Relaxed structures from a DFT study of an adlayer of CH3C on Co/Si-terminated CoSi(100)

They can include metastable forms and reference structures, such as a clean host or a free molecule. Learned potentials proposed many of the starting structures, and made any amorphous part.

A slab (C18Co48H27Si48), relaxed in rev-vdW-DF2 with the first 48 atoms held:
141
Lattice="12.4992 0 0 -3.1248 9.3744 0 0 0 25" pbc="T T F"
Co 0 2.219 6
Co 6.25 2.219 6
Co 3.125 5.344 6
Co 9.374 5.344 6
Co 0 8.469 6
Co 6.25 8.469 6
Si 0.983 0 6.055
Si 7.232 0 6.055
Si 4.107 3.125 6.055
Si 10.357 3.125 6.055
Si 0.983 6.25 6.055
Si 7.232 6.25 6.055
Si 4.687 0.58 6.874
Si 10.937 0.58 6.874
Co 2.468 1.562 6.929
Co 8.718 1.562 6.929
Si 1.562 3.704 6.874
Si 7.812 3.704 6.874
Co -0.657 4.687 6.929
Co 5.593 4.687 6.929
Si -1.562 6.829 6.874
Si 4.687 6.829 6.874
Co 2.468 7.812 6.929
Co 8.718 7.812 6.929
Co 4.687 2.468 8.21
Co 10.937 2.468 8.21
Co 1.562 5.593 8.21
Co 7.812 5.593 8.21
Co -1.562 8.718 8.21
Co 4.687 8.718 8.21
Si 0.58 1.562 8.264
Si 6.829 1.562 8.264
Si 3.704 4.687 8.264
Si 9.954 4.687 8.264
Si 0.58 7.812 8.264
Si 6.829 7.812 8.264
Co 5.344 0 9.139
Co 11.594 0 9.139
Si 3.125 0.983 9.084
Si 9.374 0.983 9.084
Co 2.219 3.125 9.139
Co 8.469 3.125 9.139
Si 0 4.107 9.084
Si 6.25 4.107 9.084
Co -0.906 6.25 9.139
Co 5.344 6.25 9.139
Si 3.125 7.232 9.084
Si 9.374 7.232 9.084
Co 6.249 2.202 10.411
Si 4.099 3.103 10.448
Co 9.373 5.327 10.412
Si 7.224 6.228 10.448
Co -0.001 8.451 10.411
Si -2.15 9.353 10.448
Si 7.236 0.007 10.549
Co -0.037 2.215 10.47
Si 10.361 3.132 10.549
Co 3.088 5.339 10.47
Si 0.987 6.257 10.549
Co 6.213 8.464 10.469
Si 4.667 0.615 11.247
Si 7.791 3.74 11.247
Si -1.583 6.864 11.247
Si 10.904 0.617 11.312
Co 2.464 1.526 11.277
Si 1.53 3.741 11.312
Co 5.588 4.651 11.277
Si 4.655 6.866 11.312
Co 8.713 7.776 11.277
Co 8.776 1.576 11.389
Co -0.598 4.701 11.389
Co 2.527 7.826 11.389
Si 0.533 1.445 12.657
Si 6.871 1.722 12.707
Co 4.673 2.486 12.699
Si 3.658 4.57 12.657
Si 9.996 4.847 12.707
Co 7.798 5.611 12.699
Si 6.783 7.695 12.657
Si 0.621 7.972 12.707
Co -1.576 8.735 12.699
Co 10.924 2.685 12.997
Co 1.55 5.809 12.998
Co 4.674 8.935 12.998
Co 2.145 3.037 13.326
Co 5.27 6.162 13.326
Co 8.395 9.287 13.326
Co 5.317 0.205 13.45
Si 2.998 0.891 13.46
Co 8.442 3.33 13.45
Si 6.123 4.016 13.459
Co -0.933 6.455 13.45
Si 9.248 7.141 13.459
Si 9.367 1.149 13.621
Si -0.007 4.273 13.62
Si 3.117 7.399 13.62
C 0.294 2.553 14.149
C 3.42 5.679 14.15
C 6.544 8.803 14.15
C 4.379 1.512 14.47
C 7.504 4.637 14.47
C -1.87 7.761 14.47
C 9.694 2.589 14.652
C 0.32 5.713 14.653
C 3.445 8.838 14.653
C 0.439 2.145 15.605
C 3.565 5.271 15.605
C 6.69 8.395 15.605
H 1.465 1.79 15.799
H 4.591 4.917 15.8
H 7.716 8.04 15.799
H -0.24 1.322 15.875
C 4.556 1.971 15.878
H 2.887 4.448 15.877
C 7.68 5.096 15.878
H 6.011 7.573 15.877
C -1.694 8.219 15.878
H 5.571 2.365 16.064
C 9.979 2.892 16.082
H 8.695 5.492 16.064
C 0.604 6.014 16.082
H -0.679 8.614 16.065
C 3.729 9.14 16.082
H 7.334 0.751 16.223
H 3.837 2.752 16.157
H 10.459 3.878 16.221
H 6.961 5.877 16.157
H 1.084 7 16.224
H -2.413 9.001 16.158
H 0.246 2.981 16.293
H 3.371 6.108 16.293
H 6.498 9.232 16.293
H 4.393 1.132 16.578
H 10.605 2.139 16.581
H 9.028 2.918 16.639
H 7.518 4.257 16.577
H 1.23 5.26 16.58
H -0.347 6.039 16.64
H -1.857 7.38 16.578
H 4.356 8.386 16.58
H 2.779 9.165 16.641

A slab (C18Co48H27Si48), relaxed in rev-vdW-DF2 with the first 48 atoms held:
141
Lattice="12.4992 0 0 -3.1248 9.3744 0 0 0 25" pbc="T T F"
Co 0 2.219 6
Co 6.25 2.219 6
Co 3.125 5.344 6
Co 9.374 5.344 6
Co 0 8.469 6
Co 6.25 8.469 6
Si 0.983 0 6.055
Si 7.232 0 6.055
Si 4.107 3.125 6.055
Si 10.357 3.125 6.055
Si 0.983 6.25 6.055
Si 7.232 6.25 6.055
Si 4.687 0.58 6.874
Si 10.937 0.58 6.874
Co 2.468 1.562 6.929
Co 8.718 1.562 6.929
Si 1.562 3.704 6.874
Si 7.812 3.704 6.874
Co -0.657 4.687 6.929
Co 5.593 4.687 6.929
Si -1.562 6.829 6.874
Si 4.687 6.829 6.874
Co 2.468 7.812 6.929
Co 8.718 7.812 6.929
Co 4.687 2.468 8.21
Co 10.937 2.468 8.21
Co 1.562 5.593 8.21
Co 7.812 5.593 8.21
Co -1.562 8.718 8.21
Co 4.687 8.718 8.21
Si 0.58 1.562 8.264
Si 6.829 1.562 8.264
Si 3.704 4.687 8.264
Si 9.954 4.687 8.264
Si 0.58 7.812 8.264
Si 6.829 7.812 8.264
Co 5.344 0 9.139
Co 11.594 0 9.139
Si 3.125 0.983 9.084
Si 9.374 0.983 9.084
Co 2.219 3.125 9.139
Co 8.469 3.125 9.139
Si 0 4.107 9.084
Si 6.25 4.107 9.084
Co -0.906 6.25 9.139
Co 5.344 6.25 9.139
Si 3.125 7.232 9.084
Si 9.374 7.232 9.084
Co 6.248 2.196 10.434
Co 9.374 5.314 10.408
Si 7.232 6.212 10.447
Co -0.003 8.453 10.405
Si -2.153 9.352 10.434
Si 7.239 0.032 10.528
Co -0.039 2.219 10.466
Si 4.101 3.12 10.479
Si 10.354 3.123 10.549
Co 3.089 5.354 10.476
Co 6.238 8.48 10.46
Si 0.994 6.258 10.554
Si -1.572 6.842 11.238
Si 4.646 0.647 11.255
Si 10.912 0.616 11.312
Co 2.448 1.542 11.251
Si 7.786 3.714 11.267
Si 1.547 3.755 11.323
Co 5.597 4.656 11.284
Si 4.657 6.851 11.302
Co 8.738 7.758 11.268
Co 8.744 1.573 11.42
Co -0.591 4.693 11.377
Co 2.516 7.859 11.379
Si 0.548 1.443 12.635
Si 6.869 7.64 12.637
Co 4.691 2.564 12.738
Si 3.651 4.705 12.744
Si 10.014 4.819 12.7
Co 7.815 5.568 12.707
Si 0.59 7.948 12.697
Co -1.617 8.696 12.664
Co 4.861 8.776 12.75
Si 6.883 1.647 12.94
Co 10.974 2.681 12.976
Co 1.615 5.863 13.069
Co 2.212 3.054 13.334
Co 5.273 6.183 13.345
Co 8.451 9.255 13.311
Co 5.087 0.198 13.432
Si 2.929 0.849 13.389
Co -0.912 6.42 13.444
Co 8.484 3.293 13.467
Si 6.128 4.064 13.502
Si 9.276 7.089 13.461
Si 9.466 1.107 13.58
Si 0.064 4.269 13.583
Si 3.131 7.699 13.636
C 0.357 2.554 14.133
C 6.636 8.77 14.117
C 3.438 5.998 14.225
C 6.845 0.138 14.267
C 4.169 1.681 14.419
C 7.559 4.568 14.508
C -1.851 7.739 14.461
C 9.762 2.54 14.634
C 0.376 5.708 14.644
C 0.476 2.109 15.577
C 6.723 8.302 15.559
C 7.195 0.335 15.725
C 3.614 5.561 15.673
H 7.658 7.74 15.706
H -0.225 1.295 15.818
H 1.489 1.724 15.772
H 5.894 7.632 15.843
H 8.107 0.929 15.883
C 4.334 2.059 15.858
H 3.103 4.61 15.88
C 7.739 5.038 15.912
H 4.683 5.393 15.896
C -1.658 8.205 15.865
H 5.273 2.608 16.047
H -0.651 8.63 16.026
C 10.049 2.862 16.059
H 8.748 5.446 16.1
C 0.593 5.937 16.097
H 6.378 0.861 16.233
H 3.515 2.71 16.204
H 10.537 3.847 16.177
H 7.006 5.805 16.197
H -2.395 8.961 16.164
H 0.295 2.932 16.284
H 1.01 6.939 16.309
H 4.197 8.751 16.255
H 6.731 9.141 16.27
H 3.246 6.309 16.391
H 4.319 1.167 16.51
H 10.67 2.115 16.574
H 9.101 2.91 16.619
H 7.59 4.194 16.61
H 1.257 5.193 16.562
H -0.371 5.868 16.628
H -1.774 7.36 16.566

A slab (C18Co48H27Si48), relaxed in rev-vdW-DF2 with the first 48 atoms held:
141
Lattice="12.4992 0 0 -3.1248 9.3744 0 0 0 25" pbc="T T F"
Co 0 2.219 6
Co 6.25 2.219 6
Co 3.125 5.344 6
Co 9.374 5.344 6
Co 0 8.469 6
Co 6.25 8.469 6
Si 0.983 0 6.055
Si 7.232 0 6.055
Si 4.107 3.125 6.055
Si 10.357 3.125 6.055
Si 0.983 6.25 6.055
Si 7.232 6.25 6.055
Si 4.687 0.58 6.874
Si 10.937 0.58 6.874
Co 2.468 1.562 6.929
Co 8.718 1.562 6.929
Si 1.562 3.704 6.874
Si 7.812 3.704 6.874
Co -0.657 4.687 6.929
Co 5.593 4.687 6.929
Si -1.562 6.829 6.874
Si 4.687 6.829 6.874
Co 2.468 7.812 6.929
Co 8.718 7.812 6.929
Co 4.687 2.468 8.21
Co 10.937 2.468 8.21
Co 1.562 5.593 8.21
Co 7.812 5.593 8.21
Co -1.562 8.718 8.21
Co 4.687 8.718 8.21
Si 0.58 1.562 8.264
Si 6.829 1.562 8.264
Si 3.704 4.687 8.264
Si 9.954 4.687 8.264
Si 0.58 7.812 8.264
Si 6.829 7.812 8.264
Co 5.344 0 9.139
Co 11.594 0 9.139
Si 3.125 0.983 9.084
Si 9.374 0.983 9.084
Co 2.219 3.125 9.139
Co 8.469 3.125 9.139
Si 0 4.107 9.084
Si 6.25 4.107 9.084
Co -0.906 6.25 9.139
Co 5.344 6.25 9.139
Si 3.125 7.232 9.084
Si 9.374 7.232 9.084
Co 6.248 2.195 10.434
Co 9.374 5.314 10.408
Si 7.232 6.212 10.446
Co -0.003 8.453 10.405
Si -2.153 9.352 10.434
Si 7.239 0.032 10.528
Co -0.039 2.219 10.467
Si 4.101 3.12 10.479
Si 10.354 3.123 10.549
Co 3.089 5.355 10.476
Co 6.238 8.479 10.46
Si 0.994 6.258 10.554
Si -1.572 6.841 11.238
Si 4.646 0.647 11.255
Si 10.912 0.616 11.312
Co 2.448 1.542 11.251
Si 7.786 3.714 11.267
Si 1.547 3.755 11.323
Co 5.596 4.657 11.283
Si 4.657 6.851 11.302
Co 8.738 7.758 11.268
Co 8.744 1.573 11.419
Co -0.591 4.693 11.376
Co 2.516 7.859 11.38
Si 0.547 1.443 12.636
Si 6.868 7.639 12.637
Co 4.69 2.563 12.737
Si 3.651 4.705 12.744
Si 10.013 4.818 12.7
Co 7.815 5.568 12.706
Si 0.59 7.948 12.697
Co -1.617 8.695 12.664
Co 4.861 8.775 12.75
Si 6.883 1.647 12.94
Co 10.973 2.68 12.975
Co 1.615 5.862 13.069
Co 2.212 3.054 13.334
Co 5.273 6.183 13.345
Co 8.45 9.253 13.312
Co 5.085 0.198 13.433
Si 2.927 0.848 13.389
Co -0.911 6.419 13.444
Co 8.484 3.294 13.467
Si 6.128 4.063 13.501
Si 9.276 7.088 13.46
Si 9.466 1.106 13.579
Si 0.064 4.269 13.582
Si 3.131 7.7 13.637
C 0.356 2.554 14.133
C 6.635 8.768 14.117
C 3.438 5.998 14.225
C 6.845 0.139 14.266
C 4.167 1.683 14.418
C 7.558 4.569 14.508
C -1.852 7.737 14.461
C 9.759 2.538 14.634
C 0.378 5.708 14.644
C 0.475 2.108 15.577
C 6.717 8.299 15.558
C 7.194 0.342 15.725
C 3.614 5.558 15.672
H 7.647 7.728 15.705
H -0.226 1.294 15.817
H 1.488 1.724 15.773
H 5.881 7.64 15.843
H 8.116 0.922 15.88
C 4.33 2.061 15.858
H 3.096 4.61 15.878
C 7.734 5.035 15.913
H 4.682 5.383 15.894
C -1.659 8.202 15.865
H 5.264 2.618 16.046
H -0.65 8.624 16.028
C 10.046 2.86 16.06
H 8.742 5.446 16.104
C 0.595 5.937 16.097
H 6.385 0.888 16.224
H 3.506 2.707 16.204
H 10.532 3.845 16.179
H 6.998 5.799 16.199
H -2.394 8.96 16.164
H 0.293 2.931 16.285
H 1.015 6.938 16.309
H 4.177 8.761 16.264
H 6.736 9.139 16.27
H 3.252 6.307 16.393
H 4.322 1.169 16.509
H 10.669 2.113 16.573
H 9.099 2.905 16.619
H 7.587 4.19 16.609
H 1.256 5.191 16.563
H -0.37 5.872 16.628
H -1.777 7.357 16.565

A slab (C18Co48H27Si48), relaxed in rev-vdW-DF2 with the first 48 atoms held:
141
Lattice="12.4992 0 0 -3.1248 9.3744 0 0 0 25" pbc="T T F"
Co 0 2.219 6
Co 6.25 2.219 6
Co 3.125 5.344 6
Co 9.374 5.344 6
Co 0 8.469 6
Co 6.25 8.469 6
Si 0.983 0 6.055
Si 7.232 0 6.055
Si 4.107 3.125 6.055
Si 10.357 3.125 6.055
Si 0.983 6.25 6.055
Si 7.232 6.25 6.055
Si 4.687 0.58 6.874
Si 10.937 0.58 6.874
Co 2.468 1.562 6.929
Co 8.718 1.562 6.929
Si 1.562 3.704 6.874
Si 7.812 3.704 6.874
Co -0.657 4.687 6.929
Co 5.593 4.687 6.929
Si -1.562 6.829 6.874
Si 4.687 6.829 6.874
Co 2.468 7.812 6.929
Co 8.718 7.812 6.929
Co 4.687 2.468 8.21
Co 10.937 2.468 8.21
Co 1.562 5.593 8.21
Co 7.812 5.593 8.21
Co -1.562 8.718 8.21
Co 4.687 8.718 8.21
Si 0.58 1.562 8.264
Si 6.829 1.562 8.264
Si 3.704 4.687 8.264
Si 9.954 4.687 8.264
Si 0.58 7.812 8.264
Si 6.829 7.812 8.264
Co 5.344 0 9.139
Co 11.594 0 9.139
Si 3.125 0.983 9.084
Si 9.374 0.983 9.084
Co 2.219 3.125 9.139
Co 8.469 3.125 9.139
Si 0 4.107 9.084
Si 6.25 4.107 9.084
Co -0.906 6.25 9.139
Co 5.344 6.25 9.139
Si 3.125 7.232 9.084
Si 9.374 7.232 9.084
Co 6.246 2.189 10.404
Si 4.105 3.087 10.432
Co 9.37 5.326 10.42
Co -0.001 8.431 10.43
Co -0.011 2.241 10.458
Si 10.368 3.164 10.532
Co 3.115 5.36 10.451
Si 7.225 6.248 10.46
Si 0.982 6.272 10.528
Co 6.211 8.487 10.478
Si -2.139 9.347 10.475
Si 4.112 9.372 10.559
Si 7.783 3.755 11.244
Co 5.599 4.657 11.238
Si 4.67 0.56 11.261
Si 10.923 0.616 11.313
Co 2.494 1.509 11.273
Si 1.535 3.724 11.296
Si -1.607 6.867 11.28
Si 4.679 6.881 11.32
Co 8.707 7.796 11.261
Co 8.779 1.602 11.384
Co -0.642 4.734 11.399
Co 2.496 7.81 11.413
Si 3.753 4.512 12.608
Si 0.635 1.506 12.701
Si 6.845 1.67 12.684
Co 4.636 2.399 12.674
Co 1.768 5.635 12.729
Co 7.775 5.656 12.695
Si 6.798 7.828 12.722
Co 11.146 2.552 12.767
Co -1.534 8.759 12.754
Si 9.971 4.707 12.935
Si 0.655 7.858 12.952
Co 4.782 9.004 13.085
Co 2.19 3.037 13.326
Co 5.385 6.149 13.32
Co 8.206 3.299 13.427
Si 6.062 3.923 13.381
Si 9.2 7.141 13.424
Co 8.464 9.33 13.351
Co 5.38 0.127 13.47
Si 3.032 0.888 13.504
Co -1.152 6.385 13.462
Si 3.283 7.353 13.548
Si 9.431 1.424 13.627
Si 0.066 4.527 13.597
C 3.562 5.641 14.1
C 0.371 2.819 14.162
C 0.635 6.357 14.25
C 6.622 9.092 14.214
C 9.954 3.189 14.29
C 7.267 4.816 14.395
C 4.451 1.406 14.511
C -2 7.865 14.463
C 3.56 8.782 14.644
C 3.628 5.126 15.524
C 0.47 2.263 15.579
H 1.439 1.756 15.716
C 10.266 3.448 15.748
H 4.551 4.543 15.66
C 0.991 6.512 15.711
C 6.781 8.65 15.661
H -0.308 1.511 15.789
H 2.787 4.459 15.777
C 7.43 5.197 15.834
C 4.643 1.888 15.908
H 11.079 4.178 15.903
H 1.912 7.089 15.878
H 6.209 7.737 15.877
C -1.812 8.266 15.89
H 7.836 8.414 15.878
H 8.377 5.731 16.026
H 5.645 2.324 16.076
H -0.846 8.771 16.066
C 3.778 9.023 16.097
H 3.891 2.631 16.207
H 9.377 3.854 16.245
H 1.109 5.539 16.217
H 6.616 5.857 16.174
H 0.185 7.033 16.239
H -2.594 8.965 16.226
H 7.34 0.645 16.29
H 10.525 2.527 16.291
H 3.646 5.939 16.265
H 9.591 0.05 16.376
H 0.399 3.044 16.35
H 7.399 4.307 16.488
H 4.537 1.042 16.609
H -1.866 7.388 16.558
H 4.426 8.275 16.577
H 2.814 8.987 16.63

A slab (C20Co48H30Si48), relaxed in rev-vdW-DF2 with the first 48 atoms held:
146
Lattice="12.4992 0 0 -3.1248 9.3744 0 0 0 25" pbc="T T F"
Co 0 2.219 6
Co 6.25 2.219 6
Co 3.125 5.344 6
Co 9.374 5.344 6
Co 0 8.469 6
Co 6.25 8.469 6
Si 0.983 0 6.055
Si 7.232 0 6.055
Si 4.107 3.125 6.055
Si 10.357 3.125 6.055
Si 0.983 6.25 6.055
Si 7.232 6.25 6.055
Si 4.687 0.58 6.874
Si 10.937 0.58 6.874
Co 2.468 1.562 6.929
Co 8.718 1.562 6.929
Si 1.562 3.704 6.874
Si 7.812 3.704 6.874
Co -0.657 4.687 6.929
Co 5.593 4.687 6.929
Si -1.562 6.829 6.874
Si 4.687 6.829 6.874
Co 2.468 7.812 6.929
Co 8.718 7.812 6.929
Co 4.687 2.468 8.21
Co 10.937 2.468 8.21
Co 1.562 5.593 8.21
Co 7.812 5.593 8.21
Co -1.562 8.718 8.21
Co 4.687 8.718 8.21
Si 0.58 1.562 8.264
Si 6.829 1.562 8.264
Si 3.704 4.687 8.264
Si 9.954 4.687 8.264
Si 0.58 7.812 8.264
Si 6.829 7.812 8.264
Co 5.344 0 9.139
Co 11.594 0 9.139
Si 3.125 0.983 9.084
Si 9.374 0.983 9.084
Co 2.219 3.125 9.139
Co 8.469 3.125 9.139
Si 0 4.107 9.084
Si 6.25 4.107 9.084
Co -0.906 6.25 9.139
Co 5.344 6.25 9.139
Si 3.125 7.232 9.084
Si 9.374 7.232 9.084
Co 6.255 2.232 10.421
Co 0.004 2.263 10.421
Co 9.374 5.337 10.381
Co -0.003 8.456 10.404
Co 6.26 8.475 10.408
Si 7.222 0.029 10.477
Si 4.111 3.126 10.491
Si 10.348 3.19 10.541
Co 3.109 5.358 10.461
Si 7.245 6.223 10.51
Si -2.157 9.368 10.473
Si 0.979 6.234 10.573
Si 10.945 0.539 11.266
Si 4.644 0.662 11.257
Co 8.689 1.548 11.328
Co 2.448 1.576 11.259
Si 7.86 3.743 11.307
Si 1.584 3.783 11.349
Co 5.644 4.673 11.279
Si -1.593 6.704 11.331
Si 4.664 6.848 11.283
Co 8.714 7.752 11.324
Co -0.564 4.68 11.413
Co 2.434 7.849 11.376
Co -1.564 8.597 12.522
Co 4.866 8.766 12.544
Co 10.957 2.371 12.567
Si 0.607 1.755 12.748
Co 4.772 2.623 12.727
Si 3.723 4.744 12.715
Co 7.928 5.636 12.796
Si 6.917 7.774 12.841
Si 0.609 7.879 12.808
Si 6.889 1.593 12.968
Co 5.331 6.246 13.341
Co 5.039 0.228 13.415
Si 2.857 0.825 13.373
Co 2.354 3.073 13.427
Co 8.569 3.069 13.403
Si 6.271 4.101 13.436
Co 1.562 5.472 13.377
Co 8.693 9.328 13.366
Si 9.408 1.001 13.521
Co -0.9 6.201 13.531
Si 3.201 7.742 13.55
Si -0.484 4.019 13.665
Si 9.456 7.274 13.669
C 1.039 0.394 14.131
C 6.917 0.078 14.214
Si 9.617 4.91 14.197
C 3.444 6.044 14.193
C 4.083 1.791 14.342
C 10.391 3.186 14.395
C 0.589 6.775 14.429
C 7.215 9.116 14.483
C 1.138 3.954 14.585
C 7.688 4.439 14.559
C 10.229 6.355 15.106
C 1.078 0.402 15.648
C 3.923 5.721 15.594
C 7.263 0.267 15.685
H 4.041 4.64 15.748
H 11.037 1.672 15.831
C 4.327 2.054 15.804
C 10.517 2.64 15.824
H 4.923 6.173 15.772
C 0.892 7.313 15.788
C 7.076 8.428 15.809
H 8.231 0.763 15.854
H 7.839 7.642 15.928
H 1.937 7.653 15.879
H 0.431 1.201 16.032
H 5.279 2.585 15.968
H 6.089 7.964 15.96
H 0.265 8.193 16.005
H 2.086 0.564 16.067
C 1.2 3.97 16.087
C 7.515 4.619 16.065
H -2.441 8.837 16.052
H 6.505 0.893 16.173
H 4.156 8.684 16.234
H 9.53 2.485 16.289
H 3.53 2.665 16.256
H 7.005 5.567 16.302
H 4.367 1.115 16.384
H 3.27 6.122 16.388
H 1.099 2.948 16.486
H 11.081 3.324 16.479
H 6.898 3.802 16.477
H 2.14 4.372 16.488
H 0.378 4.559 16.529
H 8.462 4.617 16.625
C -2.04 6.498 16.59
H 0.715 6.567 16.578
H 7.215 9.153 16.632
H -1.42 7.356 16.879
H -1.551 5.6 17.004
H 9.498 6.607 17.125

A slab (C20Co48H30Si48), relaxed in rev-vdW-DF2 with the first 48 atoms held:
146
Lattice="12.4992 0 0 -3.1248 9.3744 0 0 0 25" pbc="T T F"
Co 0 2.219 6
Co 6.25 2.219 6
Co 3.125 5.344 6
Co 9.374 5.344 6
Co 0 8.469 6
Co 6.25 8.469 6
Si 0.983 0 6.055
Si 7.232 0 6.055
Si 4.107 3.125 6.055
Si 10.357 3.125 6.055
Si 0.983 6.25 6.055
Si 7.232 6.25 6.055
Si 4.687 0.58 6.874
Si 10.937 0.58 6.874
Co 2.468 1.562 6.929
Co 8.718 1.562 6.929
Si 1.562 3.704 6.874
Si 7.812 3.704 6.874
Co -0.657 4.687 6.929
Co 5.593 4.687 6.929
Si -1.562 6.829 6.874
Si 4.687 6.829 6.874
Co 2.468 7.812 6.929
Co 8.718 7.812 6.929
Co 4.687 2.468 8.21
Co 10.937 2.468 8.21
Co 1.562 5.593 8.21
Co 7.812 5.593 8.21
Co -1.562 8.718 8.21
Co 4.687 8.718 8.21
Si 0.58 1.562 8.264
Si 6.829 1.562 8.264
Si 3.704 4.687 8.264
Si 9.954 4.687 8.264
Si 0.58 7.812 8.264
Si 6.829 7.812 8.264
Co 5.344 0 9.139
Co 11.594 0 9.139
Si 3.125 0.983 9.084
Si 9.374 0.983 9.084
Co 2.219 3.125 9.139
Co 8.469 3.125 9.139
Si 0 4.107 9.084
Si 6.25 4.107 9.084
Co -0.906 6.25 9.139
Co 5.344 6.25 9.139
Si 3.125 7.232 9.084
Si 9.374 7.232 9.084
Co 6.255 2.232 10.42
Co 0.004 2.263 10.421
Co 9.374 5.337 10.381
Co -0.003 8.456 10.404
Co 6.259 8.475 10.407
Si 7.222 0.028 10.478
Si 4.111 3.126 10.491
Si 10.348 3.19 10.541
Co 3.109 5.358 10.461
Si 7.245 6.224 10.51
Si -2.158 9.368 10.473
Si 0.979 6.234 10.573
Si 10.944 0.539 11.267
Si 4.644 0.661 11.256
Co 8.689 1.548 11.328
Co 2.448 1.576 11.259
Si 7.86 3.743 11.307
Si 1.584 3.783 11.349
Co 5.644 4.673 11.278
Si -1.593 6.705 11.331
Si 4.664 6.848 11.283
Co 8.714 7.753 11.324
Co -0.564 4.681 11.413
Co 2.434 7.848 11.376
Co -1.564 8.597 12.523
Co 4.867 8.765 12.546
Co 10.957 2.371 12.566
Si 0.607 1.755 12.748
Co 4.772 2.622 12.726
Si 3.725 4.742 12.714
Co 7.928 5.637 12.794
Si 6.918 7.776 12.843
Si 0.609 7.878 12.809
Si 6.889 1.592 12.971
Co 5.333 6.246 13.341
Co 5.041 0.225 13.414
Si 2.859 0.825 13.372
Co 2.353 3.073 13.425
Co 8.566 3.07 13.405
Si 6.272 4.1 13.434
Co 1.563 5.472 13.376
Co 8.692 9.328 13.369
Si 9.406 1.003 13.522
Co -0.901 6.201 13.531
Si 3.201 7.739 13.55
Si -0.485 4.019 13.664
Si 9.455 7.275 13.671
C 1.04 0.394 14.131
C 6.917 0.075 14.215
Si 9.616 4.91 14.196
C 3.445 6.042 14.192
C 4.088 1.787 14.342
C 10.391 3.186 14.394
C 0.589 6.774 14.428
C 7.22 9.13 14.492
C 1.138 3.955 14.583
C 7.687 4.444 14.558
C 10.229 6.354 15.108
C 1.085 0.399 15.647
C 3.93 5.718 15.591
C 7.263 0.254 15.686
H 4.043 4.636 15.746
H 11.056 1.683 15.831
C 4.334 2.051 15.803
C 10.52 2.642 15.823
H 4.935 6.162 15.762
C 0.892 7.308 15.789
C 7.081 8.448 15.82
H 8.212 0.786 15.857
H 1.936 7.649 15.881
H 6.115 7.934 15.946
H 0.436 1.195 16.037
H 5.295 2.566 15.965
H 7.88 7.704 15.967
H 0.263 8.186 16.009
H -2.43 8.831 16.05
H 2.094 0.563 16.063
C 1.204 3.969 16.085
C 7.511 4.639 16.062
H 6.483 0.842 16.188
H 4.197 8.664 16.22
H 9.535 2.469 16.284
H 3.547 2.676 16.252
H 7.081 5.627 16.291
H 4.358 1.113 16.387
H 3.285 6.125 16.388
H 1.112 2.946 16.484
H 11.07 3.334 16.481
H 6.824 3.878 16.471
H 2.142 4.38 16.483
H 0.378 4.55 16.53
H 8.45 4.559 16.632
C -2.041 6.49 16.592
H 0.715 6.559 16.576
H 7.155 9.186 16.64
H -1.428 7.352 16.886
H -1.543 5.594 17
H 9.497 6.586 17.129
